Relaxed structures: Fm-3m Be2C(111) on F-43m InP(111)A

7 cells of Be2C(111) on 4 of InP(111)A, with [12-3] along [10-1]; the film is strained by +2.9% and +2.9% in the plane and −0.7% along its normal. The learned potential PET-MAD placed the film on the substrate, for up to three pairs of terminations. DFT then relaxed up to 6 Å on each side of the interface, with the rest of the substrate held and the rest of the film rigid, and the same atoms of each slab alone.

The interface (112 Be, 56 C, 28 In and 28 P atoms), relaxed in r2SCAN+rVV10:
224
Lattice="8.3241 0 0 4.162 7.2089 0 0 0 56" pbc="T T F"
In 2.091 1.188 6.726
P 10.403 6.006 7.804
P 4.054 2.339 8.021
P 8.445 2.329 8.012
P 6.247 6.134 8.024
In 6.249 3.601 8.537
In 10.407 3.769 8.948
In 12.339 7.119 8.948
In 8.472 7.128 8.952
P 6.243 3.603 11.232
P 2.084 3.61 11.477
P 4.159 7.205 11.476
P 8.328 7.207 11.478
In 2.081 1.202 12.245
In 6.243 1.202 12.245
In 4.162 4.806 12.245
In 8.324 4.806 12.245
P 2.081 1.202 14.794
P 6.243 1.202 14.794
P 4.162 4.806 14.794
P 8.324 4.806 14.794
In 4.162 2.403 15.644
In 8.324 2.403 15.644
In 6.243 6.007 15.644
In 10.405 6.007 15.644
P 4.162 2.403 18.192
P 8.324 2.403 18.192
P 6.243 6.007 18.192
P 10.405 6.007 18.192
In 0 0 19.042
In 4.162 0 19.042
In 2.081 3.604 19.042
In 6.243 3.604 19.042
P 0 0 21.591
P 4.162 0 21.591
P 2.081 3.604 21.591
P 6.243 3.604 21.591
In 2.081 1.202 22.44
In 6.243 1.202 22.44
In 4.162 4.806 22.44
In 8.324 4.806 22.44
P 2.075 1.226 24.971
P 6.216 1.181 24.971
P 4.188 4.787 24.97
P 8.323 4.806 25.044
In 4.158 2.396 25.85
In 8.287 2.354 25.839
In 10.463 5.998 25.841
In 6.212 6.053 25.844
P 8.309 2.102 28.404
P 4.152 2.393 28.419
P 5.976 6.142 28.412
P 10.679 6.163 28.407
In 6.434 3.683 28.781
In 10.218 3.738 28.772
In 8.297 6.975 28.765
Be 7.777 1.608 30.745
Be 11.333 5.923 30.745
Be 5.821 6.845 30.743
Be 4.787 0.754 31.116
Be 2.406 2.648 31.111
Be 5.239 3.766 31.114
Be 8.306 4.794 31.071
C 7.068 3.471 31.406
C 10.072 4.382 31.406
C 7.781 6.528 31.41
C 6.542 0.359 31.491
C 1.187 1.329 31.49
C 4.707 5.481 31.491
C 4.144 2.39 31.587
Be 8.864 2.995 32.049
Be 2.933 0.95 32.105
Be 5.996 2.06 32.104
Be 3.504 4.156 32.104
Be 6.472 5.21 32.052
Be 9.586 6.173 32.05
Be 12.47 7.194 32.104
Be 1.172 1.335 33.35
Be 6.544 0.342 33.35
Be 4.145 2.389 33.374
Be 7.101 3.455 33.36
Be 10.068 4.416 33.36
Be 4.718 5.49 33.35
Be 7.753 6.505 33.36
C 2.96 0.995 33.983
C 5.945 2.06 33.982
C 8.886 3.074 33.951
C 3.529 4.112 33.983
C 6.53 5.148 33.952
C 9.505 6.152 33.951
C 12.469 7.194 33.984
Be 4.744 0.676 34.595
Be 7.711 1.707 34.599
Be 2.362 2.726 34.595
Be 5.328 3.763 34.595
Be 8.307 4.792 34.595
Be 11.276 5.818 34.599
Be 5.934 6.849 34.6
Be 2.956 1.015 35.821
Be 5.929 2.045 35.821
Be 8.901 3.075 35.821
Be 3.55 4.105 35.821
Be 6.523 5.135 35.821
Be 9.496 6.164 35.821
Be 12.469 7.194 35.821
C 4.74 0.672 36.449
C 7.713 1.702 36.449
C 2.361 2.732 36.449
C 5.334 3.762 36.449
C 8.307 4.792 36.449
C 11.28 5.821 36.449
C 5.929 6.851 36.449
Be 6.523 0.329 37.077
Be 1.172 1.359 37.077
Be 4.144 2.388 37.077
Be 7.117 3.418 37.077
Be 10.09 4.448 37.077
Be 4.739 5.478 37.077
Be 7.712 6.508 37.077
Be 4.739 0.672 38.301
Be 7.712 1.702 38.301
Be 2.361 2.732 38.301
Be 5.334 3.761 38.301
Be 8.307 4.791 38.301
Be 11.28 5.821 38.301
Be 5.929 6.851 38.301
C 6.523 0.329 38.929
C 1.172 1.359 38.929
C 4.145 2.389 38.929
C 7.118 3.418 38.929
C 10.091 4.448 38.929
C 4.74 5.478 38.929
C 7.712 6.508 38.929
Be 2.955 1.015 39.557
Be 5.928 2.045 39.557
Be 8.901 3.075 39.557
Be 3.55 4.105 39.557
Be 6.523 5.135 39.557
Be 9.496 6.165 39.557
Be 12.469 7.194 39.557
Be 6.523 0.329 40.782
Be 1.172 1.359 40.782
Be 4.145 2.388 40.782
Be 7.118 3.418 40.782
Be 10.091 4.448 40.782
Be 4.739 5.478 40.782
Be 7.712 6.508 40.782
C 2.956 1.016 41.41
C 5.929 2.045 41.41
C 8.902 3.075 41.41
C 3.55 4.105 41.41
C 6.523 5.135 41.41
C 9.496 6.165 41.41
C 12.469 7.194 41.41
Be 4.739 0.672 42.037
Be 7.712 1.702 42.037
Be 2.361 2.732 42.037
Be 5.334 3.762 42.037
Be 8.306 4.791 42.037
Be 11.279 5.821 42.037
Be 5.928 6.851 42.037
Be 2.956 1.015 43.262
Be 5.929 2.045 43.262
Be 8.901 3.075 43.262
Be 3.55 4.105 43.262
Be 6.523 5.135 43.262
Be 9.496 6.164 43.262
Be 12.469 7.194 43.262
C 4.74 0.672 43.89
C 7.713 1.702 43.89
C 2.361 2.732 43.89
C 5.334 3.762 43.89
C 8.307 4.792 43.89
C 11.28 5.821 43.89
C 5.929 6.851 43.89
Be 6.523 0.329 44.518
Be 1.172 1.359 44.518
Be 4.144 2.388 44.518
Be 7.117 3.418 44.518
Be 10.09 4.448 44.518
Be 4.739 5.478 44.518
Be 7.712 6.508 44.518
Be 4.739 0.673 45.737
Be 7.712 1.703 45.737
Be 2.361 2.732 45.737
Be 5.334 3.762 45.737
Be 8.307 4.792 45.737
Be 11.279 5.822 45.737
Be 5.928 6.852 45.737
C 6.522 0.33 46.352
C 1.171 1.359 46.352
C 4.144 2.389 46.352
C 7.117 3.419 46.352
C 10.09 4.449 46.352
C 4.738 5.479 46.352
C 7.711 6.508 46.352
Be 2.955 1.017 46.988
Be 5.928 2.047 46.988
Be 8.901 3.077 46.988
Be 3.55 4.106 46.988
Be 6.523 5.136 46.988
Be 9.495 6.166 46.988
Be 12.468 7.196 46.988
Be 6.522 0.331 48.226
Be 1.171 1.36 48.226
Be 4.143 2.39 48.226
Be 7.116 3.42 48.226
Be 10.089 4.45 48.226
Be 4.738 5.48 48.226
Be 7.711 6.51 48.226
C 2.955 1.017 48.85
C 5.927 2.047 48.85
C 8.9 3.077 48.85
C 3.549 4.107 48.85
C 6.522 5.136 48.85
C 9.495 6.166 48.85
C 12.468 7.196 48.85
Be 4.735 0.675 49.3
Be 7.708 1.705 49.3
Be 2.357 2.735 49.3
Be 5.33 3.765 49.3
Be 8.303 4.795 49.3
Be 11.276 5.824 49.3
Be 5.925 6.854 49.3

The strained slab of Fm-3m Be2C(111) alone (112 Be and 56 C atoms), relaxed in r2SCAN+rVV10:
168
Lattice="8.3241 0 0 4.162 7.2089 0 0 0 32" pbc="T T F"
Be 4.736 0.669 6.839
Be 7.709 1.698 6.839
Be 2.357 2.728 6.839
Be 5.33 3.758 6.839
Be 8.303 4.788 6.839
Be 11.276 5.818 6.839
Be 5.925 6.848 6.839
C 6.519 0.325 7.291
C 1.168 1.355 7.291
C 4.141 2.385 7.291
C 7.114 3.415 7.291
C 10.087 4.445 7.291
C 4.736 5.475 7.291
C 7.708 6.504 7.291
Be 2.952 1.012 7.923
Be 5.925 2.042 7.923
Be 8.898 3.071 7.923
Be 3.546 4.101 7.923
Be 6.519 5.131 7.923
Be 9.492 6.161 7.923
Be 12.465 7.191 7.923
Be 6.519 0.325 9.186
Be 1.168 1.355 9.186
Be 4.141 2.385 9.186
Be 7.114 3.415 9.186
Be 10.087 4.445 9.186
Be 4.736 5.474 9.186
Be 7.709 6.504 9.186
C 2.952 1.012 9.8
C 5.925 2.042 9.8
C 8.898 3.071 9.8
C 3.546 4.101 9.8
C 6.519 5.131 9.8
C 9.492 6.161 9.8
C 12.465 7.191 9.8
Be 4.736 0.668 10.429
Be 7.709 1.698 10.429
Be 2.357 2.728 10.429
Be 5.33 3.758 10.429
Be 8.303 4.788 10.429
Be 11.276 5.817 10.429
Be 5.925 6.847 10.429
Be 2.952 1.012 11.651
Be 5.925 2.041 11.651
Be 8.898 3.071 11.651
Be 3.547 4.101 11.651
Be 6.519 5.131 11.651
Be 9.492 6.161 11.651
Be 12.465 7.191 11.651
C 4.736 0.668 12.279
C 7.709 1.698 12.279
C 2.358 2.728 12.279
C 5.33 3.758 12.279
C 8.303 4.788 12.279
C 11.276 5.818 12.279
C 5.925 6.848 12.279
Be 6.519 0.325 12.907
Be 1.168 1.355 12.907
Be 4.141 2.385 12.907
Be 7.114 3.415 12.907
Be 10.087 4.444 12.907
Be 4.735 5.474 12.907
Be 7.708 6.504 12.907
Be 4.736 0.668 14.132
Be 7.709 1.698 14.132
Be 2.357 2.728 14.132
Be 5.33 3.758 14.132
Be 8.303 4.788 14.132
Be 11.276 5.817 14.132
Be 5.925 6.847 14.132
C 6.52 0.325 14.759
C 1.168 1.355 14.759
C 4.141 2.385 14.759
C 7.114 3.415 14.759
C 10.087 4.445 14.759
C 4.736 5.474 14.759
C 7.709 6.504 14.759
Be 2.952 1.012 15.387
Be 5.924 2.041 15.387
Be 8.897 3.071 15.387
Be 3.546 4.101 15.387
Be 6.519 5.131 15.387
Be 9.492 6.161 15.387
Be 12.465 7.191 15.387
Be 6.519 0.325 16.612
Be 1.168 1.355 16.612
Be 4.141 2.385 16.612
Be 7.114 3.414 16.612
Be 10.087 4.444 16.612
Be 4.736 5.474 16.612
Be 7.709 6.504 16.612
C 2.952 1.012 17.239
C 5.925 2.042 17.239
C 8.898 3.071 17.239
C 3.547 4.101 17.239
C 6.52 5.131 17.239
C 9.492 6.161 17.239
C 12.465 7.191 17.239
Be 4.735 0.668 17.867
Be 7.708 1.698 17.867
Be 2.357 2.728 17.867
Be 5.33 3.758 17.867
Be 8.303 4.788 17.867
Be 11.276 5.817 17.867
Be 5.924 6.847 17.867
Be 2.952 1.012 19.092
Be 5.925 2.041 19.092
Be 8.898 3.071 19.092
Be 3.547 4.101 19.092
Be 6.519 5.131 19.092
Be 9.492 6.161 19.092
Be 12.465 7.191 19.092
C 4.736 0.668 19.72
C 7.709 1.698 19.72
C 2.358 2.728 19.72
C 5.33 3.758 19.72
C 8.303 4.788 19.72
C 11.276 5.818 19.72
C 5.925 6.848 19.72
Be 6.519 0.325 20.348
Be 1.168 1.355 20.348
Be 4.141 2.385 20.348
Be 7.114 3.415 20.348
Be 10.087 4.444 20.348
Be 4.735 5.474 20.348
Be 7.708 6.504 20.348
Be 4.735 0.669 21.567
Be 7.708 1.699 21.567
Be 2.357 2.729 21.567
Be 5.33 3.759 21.567
Be 8.303 4.788 21.567
Be 11.276 5.818 21.567
Be 5.924 6.848 21.567
C 6.519 0.326 22.182
C 1.167 1.356 22.182
C 4.14 2.385 22.182
C 7.113 3.415 22.182
C 10.086 4.445 22.182
C 4.735 5.475 22.182
C 7.708 6.505 22.182
Be 2.951 1.013 22.818
Be 5.924 2.043 22.818
Be 8.897 3.073 22.818
Be 3.546 4.103 22.818
Be 6.519 5.133 22.818
Be 9.492 6.162 22.818
Be 12.465 7.192 22.818
Be 6.518 0.327 24.056
Be 1.167 1.357 24.056
Be 4.14 2.386 24.056
Be 7.112 3.416 24.056
Be 10.085 4.446 24.056
Be 4.734 5.476 24.056
Be 7.707 6.506 24.056
C 2.951 1.013 24.68
C 5.924 2.043 24.68
C 8.897 3.073 24.68
C 3.545 4.103 24.68
C 6.518 5.133 24.68
C 9.491 6.162 24.68
C 12.464 7.192 24.68
Be 4.732 0.671 25.13
Be 7.705 1.701 25.13
Be 2.353 2.731 25.13
Be 5.326 3.761 25.13
Be 8.299 4.791 25.13
Be 11.272 5.821 25.13
Be 5.921 6.851 25.13

The interface (112 Be, 56 C, 28 In and 28 P atoms), relaxed in r2SCAN+rVV10:
224
Lattice="8.3241 0 0 4.162 7.2089 0 0 0 56" pbc="T T F"
P 4.209 2.432 6.629
P 8.28 2.431 6.626
P 6.242 5.951 6.625
In 0.385 0.223 7.727
In 3.786 0.215 7.719
In 2.081 3.165 7.726
In 6.245 3.604 7.702
P 10.407 3.626 10.236
P 8.344 7.197 10.235
P 12.468 7.197 10.237
P 6.245 3.603 10.263
In 2.082 1.201 11.102
In 6.243 1.217 11.087
In 4.178 4.798 11.086
In 8.311 4.798 11.086
P 2.081 1.202 13.642
P 6.243 1.202 13.642
P 4.162 4.806 13.642
P 8.324 4.806 13.642
In 4.162 2.403 14.492
In 8.324 2.403 14.492
In 6.243 6.007 14.492
In 10.405 6.007 14.492
P 4.162 2.403 17.041
P 8.324 2.403 17.041
P 6.243 6.007 17.041
P 10.405 6.007 17.041
In 0 0 17.89
In 4.162 0 17.89
In 2.081 3.604 17.89
In 6.243 3.604 17.89
P 0 0 20.439
P 4.162 0 20.439
P 2.081 3.604 20.439
P 6.243 3.604 20.439
In 2.081 1.202 21.288
In 6.243 1.202 21.288
In 4.162 4.806 21.288
In 8.324 4.806 21.288
P 2.081 1.202 23.837
P 6.243 1.202 23.837
P 4.162 4.806 23.837
P 8.324 4.806 23.837
In 8.321 2.405 24.558
In 6.237 6.001 24.637
In 4.175 2.41 24.741
In 10.397 6 24.788
P 8.213 2.424 27.027
P 6.128 5.917 27.148
P 4.33 2.498 27.332
P 10.289 5.936 27.498
In 3.929 0.073 27.927
In 8.279 0.064 27.915
In 2.026 3.347 27.989
In 6.479 3.689 28.498
P 1.591 1.106 29.757
Be 7.281 3.869 30.867
Be 2.047 2.944 31.032
Be 6.857 6.885 31.021
Be 7.906 0.774 31.075
Be 5.025 1.827 31.119
Be 4.425 4.899 31.132
Be 9.76 5.926 31.114
C 4.422 0.099 31.58
C 1.418 1.145 31.608
C 6.774 2.129 31.624
C 3.826 3.193 31.591
C 9.17 4.232 31.576
C 6.172 5.269 31.633
C 11.547 6.27 31.596
Be 6.182 0.436 32.223
Be 3.252 1.479 32.222
Be 8.504 2.579 32.195
Be 5.635 3.537 32.222
Be 10.961 4.572 32.22
Be 7.955 5.525 32.196
Be 5.003 6.591 32.237
Be 4.406 0.072 33.471
Be 1.431 1.143 33.502
Be 6.781 2.14 33.477
Be 3.826 3.196 33.471
Be 9.175 4.223 33.466
Be 6.196 5.252 33.479
Be 11.539 6.281 33.482
C 6.186 0.433 34.1
C 3.213 1.467 34.081
C 8.577 2.502 34.083
C 5.599 3.53 34.1
C 10.954 4.562 34.094
C 7.978 5.585 34.092
C 5.002 6.637 34.094
Be 7.972 0.783 34.722
Be 5.005 1.81 34.718
Be 2.033 2.854 34.717
Be 7.382 3.874 34.716
Be 4.409 4.901 34.721
Be 9.758 5.933 34.725
Be 6.789 6.962 34.718
Be 6.192 0.441 35.944
Be 3.22 1.471 35.944
Be 8.571 2.501 35.944
Be 5.598 3.531 35.944
Be 10.949 4.561 35.944
Be 7.976 5.59 35.944
Be 5.003 6.62 35.944
C 7.976 0.784 36.571
C 5.003 1.814 36.571
C 2.031 2.844 36.571
C 7.382 3.874 36.571
C 4.409 4.904 36.571
C 9.76 5.933 36.571
C 6.787 6.963 36.571
Be 4.408 0.098 37.199
Be 1.435 1.128 37.199
Be 6.787 2.157 37.199
Be 3.814 3.187 37.199
Be 9.165 4.217 37.199
Be 6.192 5.247 37.199
Be 11.543 6.277 37.199
Be 7.976 0.784 38.424
Be 5.003 1.814 38.424
Be 2.03 2.844 38.424
Be 7.382 3.874 38.424
Be 4.409 4.904 38.424
Be 9.76 5.934 38.424
Be 6.787 6.963 38.424
C 4.409 0.098 39.051
C 1.436 1.127 39.051
C 6.787 2.157 39.051
C 3.814 3.187 39.051
C 9.165 4.217 39.051
C 6.193 5.247 39.051
C 11.544 6.277 39.051
Be 6.192 0.441 39.679
Be 3.219 1.471 39.679
Be 8.57 2.501 39.679
Be 5.598 3.53 39.679
Be 10.949 4.56 39.679
Be 7.976 5.59 39.679
Be 5.003 6.62 39.679
Be 4.409 0.098 40.904
Be 1.436 1.128 40.904
Be 6.787 2.158 40.904
Be 3.814 3.187 40.904
Be 9.165 4.217 40.904
Be 6.192 5.247 40.904
Be 11.544 6.277 40.904
C 6.193 0.441 41.532
C 3.22 1.471 41.532
C 8.571 2.501 41.532
C 5.598 3.53 41.532
C 10.949 4.56 41.532
C 7.976 5.59 41.532
C 5.003 6.62 41.532
Be 7.976 0.784 42.16
Be 5.003 1.814 42.16
Be 2.03 2.844 42.16
Be 7.381 3.874 42.16
Be 4.408 4.904 42.16
Be 9.759 5.934 42.16
Be 6.787 6.963 42.16
Be 6.192 0.441 43.384
Be 3.22 1.471 43.384
Be 8.571 2.501 43.384
Be 5.598 3.531 43.384
Be 10.949 4.561 43.384
Be 7.976 5.59 43.384
Be 5.003 6.62 43.384
C 7.976 0.784 44.012
C 5.003 1.814 44.012
C 2.031 2.844 44.012
C 7.382 3.874 44.012
C 4.409 4.904 44.012
C 9.76 5.933 44.012
C 6.787 6.963 44.012
Be 4.408 0.098 44.64
Be 1.435 1.128 44.64
Be 6.787 2.157 44.64
Be 3.814 3.187 44.64
Be 9.165 4.217 44.64
Be 6.192 5.247 44.64
Be 11.543 6.277 44.64
Be 7.976 0.784 45.859
Be 5.003 1.813 45.859
Be 2.03 2.843 45.859
Be 7.381 3.873 45.859
Be 4.408 4.903 45.859
Be 9.76 5.933 45.859
Be 6.787 6.963 45.859
C 4.408 0.097 46.474
C 1.435 1.127 46.474
C 6.786 2.157 46.474
C 3.813 3.187 46.474
C 9.164 4.216 46.474
C 6.191 5.246 46.474
C 11.543 6.276 46.474
Be 6.192 0.439 47.11
Be 3.219 1.469 47.11
Be 8.57 2.499 47.11
Be 5.597 3.529 47.11
Be 10.948 4.559 47.11
Be 7.976 5.589 47.11
Be 5.003 6.619 47.11
Be 4.407 0.096 48.348
Be 1.434 1.126 48.348
Be 6.785 2.156 48.348
Be 3.813 3.185 48.348
Be 9.164 4.215 48.348
Be 6.191 5.245 48.348
Be 11.542 6.275 48.348
C 6.191 0.439 48.972
C 3.218 1.469 48.972
C 8.57 2.499 48.972
C 5.597 3.529 48.972
C 10.948 4.559 48.972
C 7.975 5.588 48.972
C 5.002 6.618 48.972
Be 7.972 0.781 49.422
Be 4.999 1.811 49.422
Be 2.026 2.841 49.422
Be 7.378 3.871 49.422
Be 4.405 4.901 49.422
Be 9.756 5.93 49.422
Be 6.783 6.96 49.422
